Relaxed crystal structures

MgAlF5 (C2/c), relaxed in r2SCAN+rVV10:
{"group": "C2/c", "cell": {"a": 7.025, "b": 7.25, "c": 6.941, "beta": 119.54}, "sites": [["Al", "4a", 0, 0, 0], ["Mg", "4b", 0, 0.5, 0], ["F", "4e", 0, 0.0428, 0.25], ["F", "8f", 0.2979, -0.0173, 0.1505], ["F", "8f", 0.0162, 0.2416, -0.0289]]}

Ca(BF4)F (C2/c), relaxed in r2SCAN+rVV10:
{"group": "C2/c", "cell": {"a": 8.077, "b": 7.222, "c": 8.147, "beta": 121.42}, "sites": [["Ca", "4b", 0, 0.5, 0], ["B", "4e", 0, 0.0911, 0.25], ["F", "4e", 0, 0.5883, 0.25], ["F", "8f", 0.1649, -0.0187, 0.3178], ["F", "8f", -0.0213, 0.2036, 0.0991]]}

Be(BF4)F (I212121), relaxed in r2SCAN+rVV10:
{"group": "I2_12_12_1", "cell": {"a": 4.743, "b": 9.07, "c": 8.386}, "sites": [["Be", "4c", 0, 0.25, 0.1047], ["B", "4a", 0.287, 0, 0.25], ["F", "4b", 0.25, 0.2913, 0], ["F", "8d", 0.0873, 0.1226, 0.2226], ["F", "8d", 0.4375, -0.0268, 0.1177]]}

Be(BF4)F (Cc), relaxed in r2SCAN+rVV10:
{"group": "Cc", "cell": {"a": 6.819, "b": 10.288, "c": 4.699, "beta": 106.55}, "sites": [["Be", "4a", 0, 0.0784, 0], ["B", "4a", 0.0918, 0.3305, 0.2129], ["F", "4a", 0.0322, -0.0413, 0.2026], ["F", "4a", 0.1415, 0.192, 0.162], ["F", "4a", -0.2253, 0.1305, -0.051], ["F", "4a", -0.0701, 0.3323, 0.3202], ["F", "4a", 0.0805, 0.3973, -0.0363]]}

Be(BF4)F (C2), relaxed in r2SCAN+rVV10:
{"group": "C2", "cell": {"a": 9.774, "b": 7.972, "c": 4.942, "beta": 110.17}, "sites": [["Be", "2a", 0, 0.094, 0], ["Be", "2b", 0, -0.1208, 0.5], ["B", "4c", -0.2111, 0.3272, -0.2779], ["F", "4c", 0.0266, -0.0143, 0.2666], ["F", "4c", -0.1349, 0.212, -0.0423], ["F", "4c", -0.3633, 0.2624, -0.3681], ["F", "4c", -0.16, 0.3086, -0.4953], ["F", "4c", -0.2097, 0.4826, -0.1713]]}

BeAlF5 (P321), relaxed in r2SCAN+rVV10:
{"group": "P321", "cell": {"a": 4.776, "c": 8.281}, "sites": [["Be", "2c", 0, 0, 0.1851], ["Al", "2d", "1/3", "2/3", 0.373], ["F", "1a", 0, 0, 0], ["F", "3f", 0.3946, 0, 0.5], ["F", "6g", 0.064, 0.7313, 0.2476]]}

LiSiF5 (C2/c), relaxed in r2SCAN+rVV10:
{"group": "C2/c", "cell": {"a": 7.798, "b": 6.001, "c": 6.95, "beta": 116.82}, "sites": [["Si", "4b", 0, 0.5, 0], ["Li", "4e", 0, 0.0196, 0.25], ["F", "4e", 0, 0.5659, 0.25], ["F", "8f", 0.265, -0.0336, 0.3747], ["F", "8f", -0.0272, 0.2306, 0.0311]]}

BeAlF5 (C2/c), relaxed in r2SCAN+rVV10:
{"group": "C2/c", "cell": {"a": 7.065, "b": 6.857, "c": 6.941, "beta": 120.04}, "sites": [["Al", "4b", 0, 0.5, 0], ["Be", "4e", 0, 0.1145, 0.25], ["F", "4e", 0, 0.5709, 0.25], ["F", "8f", 0.2063, -0.0136, 0.3465], ["F", "8f", -0.0132, 0.2471, 0.0621]]}

Be(BF4)F (P21), relaxed in r2SCAN+rVV10:
{"group": "P2_1", "cell": {"a": 4.524, "b": 4.977, "c": 7.157, "beta": 110.14}, "sites": [["Be", "2a", 0.002, 0, 0.1165], ["B", "2a", -0.3807, 0.1726, 0.3248], ["F", "2a", -0.0415, 0.2245, -0.0365], ["F", "2a", -0.2864, -0.0116, 0.1913], ["F", "2a", 0.3023, 0.074, 0.3023], ["F", "2a", -0.4024, 0.4221, 0.2487], ["F", "2a", -0.1919, 0.1318, 0.5126]]}

Be(BF4)F (Cc), relaxed in r2SCAN+rVV10:
{"group": "Cc", "cell": {"a": 4.465, "b": 13.735, "c": 4.97, "beta": 94.66}, "sites": [["Be", "4a", -0.061, 0.0566, 0], ["B", "4a", -0.5414, 0.1607, 0.1708], ["F", "4a", 0.0034, -0.02, 0.2215], ["F", "4a", -0.3966, 0.0923, -0.0135], ["F", "4a", 0.1388, 0.1479, 0.0855], ["F", "4a", -0.4825, 0.1269, 0.4237], ["F", "4a", -0.4599, 0.2517, 0.116]]}

BeAlF5 (Cc), relaxed in r2SCAN+rVV10:
{"group": "Ia", "cell": {"a": 12.149, "b": 4.917, "c": 4.924, "beta": 88.37}, "sites": [["Al", "4a", 0, -0.0003, 0], ["Be", "4a", 0.2515, -0.0843, -0.0633], ["F", "4a", 0.1449, 0.0798, 0.0029], ["F", "4a", -0.1443, -0.0851, -0.0071], ["F", "4a", 0.2532, -0.3335, 0.1315], ["F", "4a", -0.0244, 0.2011, 0.2996], ["F", "4a", 0.0241, -0.2983, 0.2005]]}

BeAlF5 (Cmc21), relaxed in r2SCAN+rVV10:
{"group": "Cmc2_1", "cell": {"a": 6.113, "b": 10.989, "c": 4.982}, "sites": [["Be", "4a", 0, 0.192, 0], ["Al", "4a", 0, 0.3869, 0.4841], ["F", "4a", 0, 0.252, 0.2809], ["F", "4a", 0, 0.2915, 0.7791], ["F", "4a", 0, 0.4793, 0.1866], ["F", "8b", 0.2056, 0.1115, 0.977]]}

Mg(BF4)F (Cmc21), relaxed in r2SCAN+rVV10:
{"group": "Cmc2_1", "cell": {"a": 6.317, "b": 11.648, "c": 5.069}, "sites": [["Mg", "4a", 0, 0.1088, 0], ["B", "4a", 0, 0.3041, 0.4787], ["F", "4a", 0, 0.0286, 0.3166], ["F", "4a", 0, 0.2187, 0.6744], ["F", "4a", 0, 0.2561, 0.225], ["F", "8b", 0.1799, 0.3727, 0.5064]]}
